Relaxed structures from a DFT study of an O vacancy near the interface of amorphous Al2O3 on amorphous InGaZnO4

They can include metastable forms and reference structures, such as a clean host or a free molecule. Learned potentials proposed many of the starting structures, and made any amorphous part.

A periodic cell (Al52Ga20In20O157Zn20, charge +1, net moment 1 μB), relaxed in r2SCAN:
269
Lattice="11 0 0 0 11 0 0 0 25.6374" pbc="T T T"
O 7.579 9.495 0.212
O 0.286 9.929 0.225
Ga 8.298 3.774 0.313
In 2.574 3.965 0.498
O 5.698 7.186 0.628
Zn 6.985 0.273 0.713
Zn 3.559 0.565 0.701
In 9.417 9.107 1.045
Ga 5.692 5.308 1.072
O 8.972 5.351 1.085
In 3.579 7.53 1.077
O 1.396 7.737 1.133
O 5.852 3.246 1.167
In 10.956 6.16 1.19
O 3.839 5.4 1.318
O 9.085 2.684 1.6
Zn 10.989 2.908 1.64
O 3.34 9.831 1.593
O 0.407 0.983 1.735
O 3.082 2.229 1.654
Zn 1.462 9.666 1.84
O 0.938 4.479 2.19
O 5.819 0.316 2.357
O 8.768 10.649 2.419
O 9.634 7.572 2.533
Ga 5.787 2.151 2.577
O 6.394 5.573 2.855
Zn 8.444 5.842 2.944
Ga 10.342 0.334 3.071
O 4.297 7.72 3.079
Ga 2.831 2.066 3.451
Zn 8.851 2.917 3.501
O 0.377 9.761 3.485
In 4.262 9.906 3.489
O 1.025 6.739 3.696
O 7.153 2.139 3.82
O 4.585 2.729 3.892
Zn 4.969 4.74 3.959
Ga 1.32 4.898 3.982
Ga 10.718 8.015 3.975
In 7.349 10.956 4.107
O 2.911 0.402 4.167
O 9.37 4.587 4.249
Zn 2.85 7.155 4.242
In 6.034 7.351 4.275
O 1.633 3.036 4.41
O 10.103 1.517 4.465
O 6.008 9.416 4.48
O 3.191 5.232 4.57
O 7.932 6.922 4.984
Zn 1.586 10.239 5.011
O 2.932 8.87 5.098
O 8.758 10.089 5.422
Ga 5.699 2.474 5.497
O 6.149 4.285 5.538
Zn 0.129 3.015 5.702
O 10.654 8.178 5.782
O 6.565 0.941 5.926
O 0.843 4.957 5.909
In 8.285 5.021 5.949
O 5.055 6.856 6.109
In 9.751 0.588 6.417
In 2.796 4.135 6.407
O 4.122 2.405 6.602
In 8.646 8.272 6.555
Zn 0.268 6.575 6.741
O 0.83 10.828 6.716
In 3.874 8.333 6.89
Zn 2.705 0.989 7.072
O 9.742 2.665 7.063
O 1.512 2.636 7.274
Zn 5.652 5.408 7.318
O 4.123 10.443 7.279
O 9.386 6.335 7.397
O 1.743 7.724 7.581
In 6.318 10.851 7.631
O 7.437 4.424 7.779
O 7.04 8.861 7.78
Ga 0.807 9.334 7.836
O 8.411 0.45 8.073
O 3.994 4.567 8.116
In 8.052 2.554 8.491
Ga 4.368 2.724 8.564
O 10.117 9.081 8.601
O 6.035 1.904 8.662
In 0.193 3.075 8.834
Zn 8.483 5.54 9.01
O 4.186 8.353 9.015
O 3.281 1.2 9.111
O 5.989 6.141 9.21
Ga 3.844 10.259 9.172
O 1.933 9.813 9.319
Zn 2.285 7.698 9.53
In 6.312 8.185 9.62
O 10.892 1.191 9.7
O 9.378 3.796 9.745
O 5.645 10.402 9.805
In 9.332 10.873 9.875
Zn 1.623 0.562 10.117
Ga 10.015 7.911 10.096
Ga 4.714 5.288 10.203
O 8.357 7.069 10.238
O 4.452 3.441 10.408
O 1.399 3.846 10.382
O 0.559 6.998 10.367
Zn 6.066 1.238 10.54
O 8.014 1.411 10.569
O 3.25 6.432 10.696
Ga 2.86 3.032 11.299
O 9.803 9.383 11.274
In 1.443 5.572 11.623
In 9.095 2.772 11.67
O 2.232 1.376 11.75
O 3.369 9.335 11.827
O 5.499 5.914 11.927
Zn 7.575 6.238 11.927
Ga 4.279 7.517 11.921
O 5.905 8.507 11.949
O 5.184 1.222 12.236
Zn 4.997 10.324 12.347
O 8.333 4.534 12.449
O 2.837 4.296 12.627
O 10.197 1.352 12.777
Ga 9.787 8.86 13.025
Ga 1.021 1.215 13.093
O 8.296 7.711 13.192
O 0.55 8.148 13.323
Ga 2.268 9.058 13.293
Zn 4.447 4.941 13.37
O 3.283 7.26 13.429
O 0.318 5.435 13.453
Ga 5.924 2.015 13.673
O 7.786 2.153 13.726
Ga 6.692 8.426 13.742
O 1.449 10.667 13.936
O 5.92 3.831 13.951
Al 7.772 4.038 14.057
O 6.263 10.183 14.052
O 1.048 2.601 14.261
Al 0.065 4.021 14.428
Al 0.585 6.833 14.516
O 9.532 9.918 14.495
In 9.287 1.037 14.763
O 9.402 3.746 14.924
O 7.483 5.556 15.025
O 3.083 9.159 15.052
O 5.757 7.588 15.204
O 4.168 5.666 15.34
Al 3.64 7.451 15.27
O 5.343 1.441 15.374
O 10.192 7.152 15.527
O 1.956 6.649 15.555
Al 1.944 10.357 15.687
Al 6.186 10.904 15.659
O 3.096 3.356 15.849
Al 5.859 5.685 15.827
Al 9.849 8.921 15.944
Al 1.435 2.487 16.088
O 0.718 4.274 16.081
Al 2.538 5.019 16.078
Al 8.633 6.445 16.079
O 7.84 0.263 16.211
O 2.235 0.953 16.279
O 8.228 8.229 16.343
O 10.54 1.858 16.392
Al 4.617 2.721 16.433
O 0.438 9.608 16.387
Al 9.691 3.446 16.761
O 5.752 4.082 16.77
O 5.521 9.718 16.773
Al 6.549 8.219 16.918
O 8.903 5.075 17.209
O 8.03 2.736 17.279
O 6.686 6.385 17.35
O 3.918 7.623 17.252
O 2.711 10.108 17.644
Al 7.256 4.274 17.664
Al 7.894 1.065 17.794
O 2.528 5.199 17.843
Al 4.184 9.264 17.835
O 4.29 1.885 17.933
O 1.531 2.558 18.044
Al 2.626 1.004 18.148
Al 0.957 9.54 18.112
Al 2.75 6.848 18.364
O 10.295 3.451 18.513
O 1.374 7.895 18.543
O 6.472 0.478 18.642
Al 1.169 4.288 18.647
Al 10.905 1.757 18.716
O 6.769 8.489 18.696
O 10.218 9.066 18.653
O 0.897 0.19 18.83
O 9.344 0.771 18.751
O 0.104 5.701 18.872
Al 9.451 5.011 19.244
Al 7.211 6.78 19.152
O 8.946 6.797 19.328
Al 10.701 7.397 19.293
O 7.469 4.704 19.353
Al 5.106 1.464 19.488
O 4.549 9.298 19.614
Al 9.48 10.275 19.699
Al 6.378 9.931 19.806
O 3.328 0.829 19.887
O 3.466 6.715 19.965
O 1.886 4.23 20.344
O 5.947 6.362 20.326
O 5.985 2.764 20.449
O 0.472 1.902 20.469
O 7.985 10.174 20.528
Al 0.996 0.179 20.744
Al 6.147 4.595 20.796
Al 4.853 7.732 20.758
O 2.049 9.718 20.832
O 5.557 0.31 20.88
O 9.785 4.678 20.963
O 0.118 7.432 21.013
Al 3.753 10.408 20.973
Al 2.958 5.454 21.081
O 10.445 10.393 21.115
O 6.22 8.745 21.439
Al 1.317 2.993 21.5
O 4.387 4.546 21.628
Al 6.598 1.629 21.83
Al 1.659 8.157 21.79
Al 0.073 5.759 21.851
O 3.628 8.281 22
O 1.852 6.277 22.179
Al 7.587 9.601 22.157
O 8.261 2.33 22.253
O 7.184 4.851 22.297
Al 8.857 4.183 22.402
O 1.03 0.455 22.547
O 2.712 2.446 22.499
O 0.479 3.992 22.654
O 3.873 10.921 22.773
Al 4.155 3.361 22.927
Al 10.612 10.246 22.899
O 6.976 0.089 23.008
O 9.065 9.075 22.999
O 5.615 2.385 23.13
O 9.789 5.932 23.105
Al 2.49 0.855 23.327
O 0.766 8.85 23.276
O 5.024 6.442 23.537
Al 4.152 7.915 23.633
Al 6.577 5.767 23.702
Al 9.284 7.46 23.776
Al 5.35 10.833 23.77
Al 8.716 1.734 23.881
O 10.009 0.543 24.187
O 9.319 3.546 24.194
O 7.578 7.172 24.184
O 5.371 9.12 24.244
Al 0.101 3.96 24.345
O 4.067 3.485 24.688
O 2.834 8.05 24.759
O 2.161 0.558 24.985
Al 5.721 2.647 25.027
Al 1.05 8.399 25.019
O 6.698 4.616 25.084
O 5.203 0.82 25.247
O 7.51 1.96 25.183
O 0.995 5.175 25.226
O 10.273 7.672 25.236
Al 6.571 8.233 25.204
O 0.589 2.596 25.344
Al 0.453 0.764 25.509

A periodic cell (Al52Ga20In20O157Zn20, charge +2), relaxed in HSE06:
269
Lattice="11 0 0 0 11 0 0 0 25.6374" pbc="T T T"
O 7.569 9.476 0.224
O 0.256 9.923 0.245
Ga 8.299 3.77 0.303
In 2.591 3.96 0.483
Zn 6.925 0.246 0.647
O 5.686 7.208 0.647
Zn 3.538 0.549 0.658
In 9.397 9.085 1.043
Ga 5.684 5.323 1.058
O 8.982 5.337 1.09
In 3.568 7.522 1.061
O 1.387 7.723 1.13
O 5.844 3.238 1.163
In 10.95 6.149 1.155
O 3.834 5.4 1.307
O 3.064 2.215 1.631
O 9.077 2.687 1.606
Zn 10.984 2.904 1.612
O 3.327 9.828 1.591
O 0.403 0.977 1.735
Zn 1.45 9.652 1.83
O 0.905 4.485 2.202
O 5.819 0.294 2.334
Ga 5.782 2.121 2.547
O 9.636 7.56 2.533
O 8.789 10.594 2.466
O 6.36 5.583 2.859
Zn 8.427 5.83 2.925
Ga 10.354 0.314 3.064
O 4.253 7.718 3.082
Ga 2.824 2.021 3.42
Zn 8.815 2.884 3.492
O 0.387 9.744 3.501
In 4.256 9.893 3.462
O 1.019 6.726 3.746
O 7.125 2.09 3.821
O 4.575 2.685 3.863
Zn 4.948 4.692 3.933
Ga 1.331 4.882 3.972
Ga 10.716 8.005 3.966
In 7.343 10.916 4.083
O 2.907 0.362 4.152
O 9.273 4.555 4.273
Zn 2.834 7.142 4.259
In 5.97 7.339 4.275
O 1.656 3.013 4.39
O 5.993 9.397 4.435
O 10.1 1.472 4.478
O 3.185 5.206 4.582
O 7.859 6.923 4.976
Zn 1.597 10.201 5.019
O 2.934 8.834 5.164
Ga 5.694 2.412 5.45
O 6.108 4.23 5.527
O 8.708 10.062 5.455
Zn 0.093 2.966 5.643
O 10.605 8.144 5.777
O 6.558 0.889 5.917
O 0.819 4.886 5.894
In 8.162 5.032 5.915
O 5.058 6.851 6.151
In 2.771 4.013 6.342
In 9.747 0.517 6.419
In 8.591 8.239 6.524
O 4.128 2.3 6.569
Zn 0.214 6.514 6.687
O 0.801 10.731 6.735
In 3.817 8.261 6.949
Zn 2.712 0.91 7.118
O 9.748 2.554 7.061
O 1.489 2.525 7.194
O 9.312 6.328 7.336
Zn 5.575 5.366 7.356
O 4.141 10.355 7.356
O 1.685 7.626 7.625
In 6.302 10.797 7.607
O 7.387 4.416 7.77
O 7.018 8.827 7.804
Ga 0.774 9.239 7.848
O 3.945 4.464 8.028
O 8.384 0.414 8.08
In 8.059 2.547 8.422
Ga 4.401 2.66 8.494
O 6.065 1.822 8.64
O 10.091 9.076 8.641
In 0.228 2.969 8.773
Zn 8.481 5.557 8.96
O 3.287 1.153 9.118
O 4.123 8.259 9.062
Ga 3.832 10.179 9.242
O 5.867 6.074 9.304
O 1.917 9.7 9.325
O 9.436 3.857 9.569
Zn 2.206 7.54 9.6
In 6.231 8.11 9.598
O 10.882 1.143 9.687
O 5.644 10.301 9.892
In 9.304 10.882 9.853
O 1.631 3.804 10.111
Ga 9.915 7.929 10.131
Zn 1.516 0.359 10.164
O 8.252 7.094 10.203
O 4.521 3.37 10.337
Ga 4.602 5.228 10.301
O 0.369 6.882 10.364
Zn 6.143 1.223 10.52
O 8.111 1.522 10.559
O 3.05 6.25 10.823
Ga 2.916 2.819 11.059
O 9.737 9.427 11.293
In 9.069 3.058 11.544
In 1.002 5.244 11.498
O 2.282 1.203 11.62
O 3.469 9.241 11.824
Zn 7.423 6.38 11.955
O 5.929 8.222 12.036
O 5.233 5.71 12.064
Ga 4.169 7.34 12.051
O 5.389 1.089 12.249
O 10.84 3.581 12.317
Zn 5.132 10.187 12.253
O 8.107 4.657 12.4
O 2.953 3.329 12.87
Ga 9.834 8.931 13.076
O 8.353 7.784 13.24
Ga 2.038 1.621 13.363
O 0.612 8.346 13.394
Ga 2.399 9.159 13.354
Zn 4.382 4.532 13.475
O 8.079 2.063 13.618
O 0.712 5.523 13.555
O 3.172 7.328 13.552
Ga 6.175 1.848 13.682
Ga 6.725 8.401 13.839
O 6.047 3.645 13.989
Al 7.805 4.092 14.047
O 1.886 10.88 13.967
Al 0.044 3.944 14.101
O 6.331 10.162 14.092
O 0.691 2.27 14.389
Al 0.758 6.959 14.531
O 9.62 10.068 14.513
O 9.421 3.822 14.893
In 9.4 1.125 14.995
O 7.469 5.602 15.01
O 3.172 9.17 15.157
O 4.159 5.626 15.284
Al 3.647 7.445 15.348
O 5.759 7.581 15.258
O 5.407 1.413 15.371
O 10.252 7.242 15.441
O 1.981 6.712 15.737
Al 6.235 10.884 15.712
O 3.075 3.341 15.78
Al 5.844 5.722 15.844
Al 2.073 10.408 15.753
Al 9.907 8.977 15.942
O 0.692 4.239 15.965
Al 8.707 6.494 15.973
Al 2.475 5.006 16.077
Al 1.352 2.509 16.161
O 7.872 0.324 16.267
O 2.24 1.02 16.343
O 8.257 8.255 16.299
Al 4.636 2.738 16.397
O 0.499 9.677 16.364
O 10.531 1.915 16.599
Al 9.794 3.616 16.736
O 5.767 4.107 16.749
O 5.57 9.707 16.813
Al 6.591 8.207 16.959
O 8.953 5.192 17.172
O 8.085 2.839 17.264
O 3.96 7.61 17.293
O 6.683 6.385 17.379
Al 7.29 4.376 17.627
O 2.75 10.151 17.65
Al 7.903 1.182 17.831
O 2.513 5.185 17.844
Al 4.202 9.263 17.839
O 4.308 1.944 17.92
O 1.544 2.619 18.076
Al 0.98 9.591 18.104
Al 2.644 1.073 18.173
Al 2.728 6.85 18.349
O 10.332 3.556 18.527
O 6.484 0.538 18.642
O 1.393 7.955 18.559
O 10.227 9.117 18.613
Al 10.89 1.815 18.685
Al 1.174 4.322 18.714
O 6.794 8.496 18.721
O 0.908 0.235 18.824
O 9.333 0.838 18.793
O 0.145 5.768 18.921
Al 7.234 6.787 19.182
O 7.499 4.764 19.338
Al 9.479 5.079 19.265
Al 10.719 7.461 19.31
O 8.97 6.85 19.358
Al 5.126 1.515 19.475
O 4.561 9.333 19.615
Al 9.483 10.315 19.682
Al 6.385 9.962 19.804
O 3.359 0.887 19.877
O 3.465 6.727 19.953
O 1.899 4.254 20.384
O 5.957 6.389 20.352
O 0.47 1.937 20.454
O 6.001 2.808 20.451
O 7.992 10.194 20.518
Al 0.982 0.213 20.732
Al 4.851 7.762 20.745
Al 6.157 4.627 20.807
O 2.07 9.773 20.847
O 5.571 0.354 20.875
Al 3.767 10.468 20.948
O 9.793 4.718 20.975
O 0.127 7.486 21.03
Al 2.966 5.49 21.098
O 10.449 10.399 21.099
O 6.209 8.788 21.44
Al 1.31 3.006 21.511
O 4.393 4.578 21.652
Al 6.608 1.665 21.821
Al 0.077 5.795 21.85
Al 1.67 8.192 21.791
O 3.621 8.266 22
Al 7.591 9.626 22.142
O 1.844 6.302 22.185
O 8.267 2.358 22.256
O 7.194 4.869 22.31
Al 8.875 4.213 22.411
O 1.001 0.496 22.535
O 2.705 2.459 22.512
O 0.461 3.999 22.659
O 3.868 10.942 22.752
Al 4.155 3.368 22.922
Al 10.608 10.261 22.882
O 6.989 0.113 23.003
O 9.062 9.089 22.991
O 5.614 2.393 23.127
O 9.793 5.95 23.109
Al 2.472 0.856 23.309
O 0.771 8.885 23.284
O 5.035 6.471 23.597
Al 4.146 7.934 23.633
Al 6.581 5.778 23.711
Al 5.351 10.852 23.728
Al 9.281 7.477 23.766
Al 8.706 1.739 23.871
O 9.996 0.544 24.184
O 9.317 3.555 24.208
O 7.582 7.181 24.191
O 5.364 9.146 24.238
Al 0.102 3.941 24.343
O 4.073 3.489 24.684
O 2.828 8.064 24.766
O 2.135 0.531 24.962
Al 5.719 2.651 25.017
Al 1.041 8.413 25.016
O 6.699 4.635 25.105
O 5.195 0.821 25.223
O 7.503 1.969 25.175
O 1.004 5.136 25.24
O 10.27 7.675 25.231
Al 6.549 8.231 25.188
O 0.578 2.576 25.34
Al 0.434 0.751 25.497

A periodic cell (Al52Ga20In20O157Zn20, charge +1, net moment 1 μB), relaxed in HSE06:
269
Lattice="11 0 0 0 11 0 0 0 25.6374" pbc="T T T"
O 7.58 9.481 0.214
O 0.272 9.93 0.239
Ga 8.302 3.778 0.309
In 2.591 3.966 0.471
O 5.694 7.205 0.643
Zn 6.94 0.251 0.666
Zn 3.557 0.562 0.673
In 9.409 9.101 1.045
Ga 5.684 5.32 1.066
O 8.974 5.354 1.083
In 3.571 7.525 1.071
O 1.39 7.731 1.125
O 5.857 3.246 1.166
In 10.947 6.161 1.158
O 3.834 5.403 1.288
O 3.044 2.232 1.619
O 9.078 2.707 1.616
Zn 10.987 2.912 1.619
O 3.336 9.825 1.577
O 0.389 0.984 1.733
Zn 1.458 9.663 1.839
O 0.896 4.503 2.195
O 5.812 0.322 2.318
O 9.629 7.567 2.524
O 8.783 10.609 2.455
Ga 5.804 2.141 2.565
O 6.349 5.583 2.868
Zn 8.414 5.839 2.925
Ga 10.345 0.326 3.074
O 4.227 7.707 3.089
Ga 2.806 2.048 3.414
Zn 8.82 2.894 3.513
O 0.381 9.755 3.492
In 4.244 9.899 3.463
O 1.016 6.748 3.736
O 7.139 2.09 3.841
O 4.56 2.707 3.843
Zn 4.937 4.704 3.966
Ga 1.319 4.901 3.966
Ga 10.702 8.018 3.963
O 2.873 0.369 4.089
In 7.325 10.919 4.089
O 9.242 4.582 4.275
Zn 2.821 7.166 4.3
In 5.947 7.335 4.297
O 6.002 9.374 4.349
O 1.622 3.03 4.378
O 10.086 1.48 4.486
O 3.166 5.224 4.586
O 7.83 6.954 5.015
Zn 1.588 10.235 5.025
O 2.949 8.881 5.166
Ga 5.613 2.412 5.463
O 6.091 4.215 5.547
O 8.681 10.085 5.469
Zn 0.061 2.983 5.66
O 6.297 0.782 5.816
O 10.586 8.168 5.759
O 0.789 4.914 5.877
In 8.131 5.059 5.927
O 5.008 6.891 6.174
In 2.706 4.062 6.364
In 9.71 0.532 6.46
O 4.025 2.353 6.545
In 8.583 8.284 6.589
Zn 0.201 6.55 6.684
O 0.769 10.76 6.727
In 3.789 8.327 6.988
O 9.697 2.576 7.057
Zn 2.623 0.958 7.19
O 1.419 2.532 7.203
O 9.313 6.343 7.31
Zn 5.557 5.463 7.43
O 3.972 10.445 7.452
O 1.685 7.669 7.605
In 6.181 10.86 7.627
O 7.354 4.515 7.808
O 6.9 8.871 7.801
Ga 0.742 9.269 7.841
O 8.248 0.489 8.013
O 3.906 4.538 8.018
In 8.004 2.619 8.428
Ga 4.368 2.751 8.436
O 5.997 1.881 8.517
O 10.034 9.004 8.508
In 0.17 2.806 8.834
Zn 8.565 5.599 8.961
O 4.05 8.328 9.095
O 3.273 1.336 9.227
Ga 3.652 10.262 9.349
O 5.81 6.138 9.382
O 1.785 9.753 9.384
O 9.46 3.899 9.552
Zn 2.2 7.524 9.592
In 6.177 8.183 9.64
O 10.542 1.058 9.774
In 8.819 10.874 9.939
O 5.471 10.414 9.955
O 1.609 3.701 10.067
Ga 9.997 7.996 10.081
O 8.336 7.15 10.196
O 4.535 3.334 10.326
O 0.388 6.852 10.332
Ga 4.596 5.189 10.371
Zn 5.901 1.5 10.509
O 7.862 1.772 10.512
Zn 0.794 10.868 10.624
Ga 2.842 2.502 10.828
O 3.016 6.216 10.825
O 10.181 9.511 11.278
In 1.062 5.18 11.441
O 1.947 1.03 11.55
In 9.069 3.088 11.499
O 3.467 9.19 11.821
Zn 7.714 6.452 11.944
O 5.933 8.188 12.029
O 5.127 5.636 12.136
Ga 4.158 7.281 12.082
Zn 5.161 10.176 12.085
O 5.325 1.075 12.282
O 10.828 3.589 12.304
O 8.117 4.677 12.413
O 2.996 3.085 12.704
Ga 9.966 8.964 13.041
O 8.424 7.886 13.173
Ga 2.015 1.554 13.287
Zn 4.346 4.342 13.404
O 0.689 8.322 13.431
Ga 2.463 9.143 13.385
O 0.824 5.466 13.54
O 8.094 2.05 13.62
O 3.179 7.321 13.593
Ga 6.194 1.79 13.685
Ga 6.752 8.425 13.797
O 6.056 3.599 13.996
Al 7.816 4.059 14.04
O 1.924 10.848 13.992
Al 0.071 3.921 14.078
O 6.412 10.182 14.092
O 0.714 2.246 14.374
Al 0.831 6.909 14.514
O 9.694 10.073 14.493
O 9.451 3.805 14.887
In 9.438 1.124 14.983
O 7.512 5.582 15.001
O 5.822 7.575 15.239
O 3.234 9.161 15.196
O 4.184 5.619 15.306
O 5.452 1.389 15.398
O 10.293 7.199 15.393
Al 3.677 7.425 15.371
O 3.115 3.325 15.748
Al 6.291 10.868 15.715
Al 5.877 5.706 15.811
O 2.006 6.697 15.773
Al 2.115 10.389 15.77
Al 9.965 8.945 15.889
O 0.724 4.218 15.966
Al 8.753 6.47 15.961
Al 1.386 2.49 16.139
Al 2.524 4.991 16.08
O 7.928 0.308 16.273
O 8.323 8.234 16.293
O 2.269 1.004 16.354
Al 4.678 2.725 16.387
O 0.537 9.646 16.375
O 10.568 1.901 16.602
Al 9.84 3.607 16.727
O 5.806 4.096 16.738
O 5.619 9.69 16.812
Al 6.646 8.191 16.939
O 8.997 5.181 17.171
O 8.124 2.833 17.262
O 4 7.594 17.304
O 6.724 6.372 17.364
Al 7.325 4.372 17.613
O 2.785 10.14 17.667
Al 7.942 1.176 17.828
Al 4.241 9.251 17.828
O 4.337 1.948 17.92
O 2.553 5.163 17.852
O 1.579 2.61 18.074
Al 1.011 9.578 18.117
Al 2.675 1.068 18.174
Al 2.758 6.835 18.344
O 10.368 3.548 18.526
O 6.517 0.534 18.638
O 1.427 7.94 18.568
O 10.27 9.111 18.65
Al 10.924 1.806 18.674
Al 1.206 4.308 18.711
O 6.836 8.487 18.71
O 0.938 0.228 18.828
O 9.365 0.834 18.801
O 0.179 5.758 18.93
Al 7.265 6.776 19.17
O 7.526 4.755 19.33
Al 9.511 5.067 19.26
Al 10.75 7.451 19.316
O 9.001 6.837 19.357
Al 5.157 1.509 19.469
O 4.595 9.324 19.611
Al 9.511 10.313 19.691
Al 6.416 9.951 19.794
O 3.391 0.881 19.877
O 3.492 6.72 19.955
O 5.985 6.383 20.341
O 6.027 2.802 20.449
O 1.923 4.247 20.388
O 0.498 1.934 20.453
O 8.018 10.188 20.52
Al 1.005 0.212 20.735
Al 4.877 7.755 20.742
Al 6.182 4.622 20.797
O 2.093 9.771 20.848
O 5.6 0.346 20.87
Al 3.795 10.461 20.945
O 9.814 4.712 20.976
O 0.15 7.48 21.039
Al 2.989 5.485 21.097
O 10.47 10.407 21.111
O 6.236 8.778 21.438
Al 1.331 3.002 21.513
O 4.418 4.572 21.646
Al 6.627 1.659 21.821
Al 1.693 8.191 21.794
Al 0.099 5.79 21.852
O 3.645 8.268 21.997
Al 7.611 9.624 22.143
O 1.869 6.298 22.186
O 8.285 2.354 22.256
O 7.212 4.869 22.305
Al 8.89 4.21 22.408
O 1.027 0.497 22.538
O 2.728 2.458 22.511
O 0.482 3.997 22.661
O 3.891 10.941 22.751
Al 4.178 3.367 22.919
Al 10.63 10.265 22.89
O 7.005 0.11 23.003
O 9.08 9.088 22.992
O 5.635 2.393 23.125
O 9.812 5.951 23.109
Al 2.497 0.857 23.313
O 0.792 8.887 23.285
O 5.05 6.468 23.58
Al 4.161 7.93 23.633
Al 6.594 5.776 23.708
Al 5.369 10.85 23.735
Al 9.294 7.477 23.767
Al 8.721 1.743 23.876
O 10.013 0.551 24.183
O 9.326 3.559 24.205
O 7.595 7.179 24.189
O 5.378 9.143 24.237
Al 0.108 3.95 24.343
O 4.087 3.491 24.678
O 2.842 8.058 24.764
O 2.153 0.543 24.966
Al 5.733 2.654 25.02
Al 1.056 8.416 25.019
O 6.704 4.631 25.098
O 5.206 0.826 25.22
O 7.518 1.971 25.178
O 1.005 5.149 25.235
O 10.279 7.685 25.229
Al 6.563 8.23 25.192
O 0.586 2.586 25.34
Al 0.45 0.76 25.502
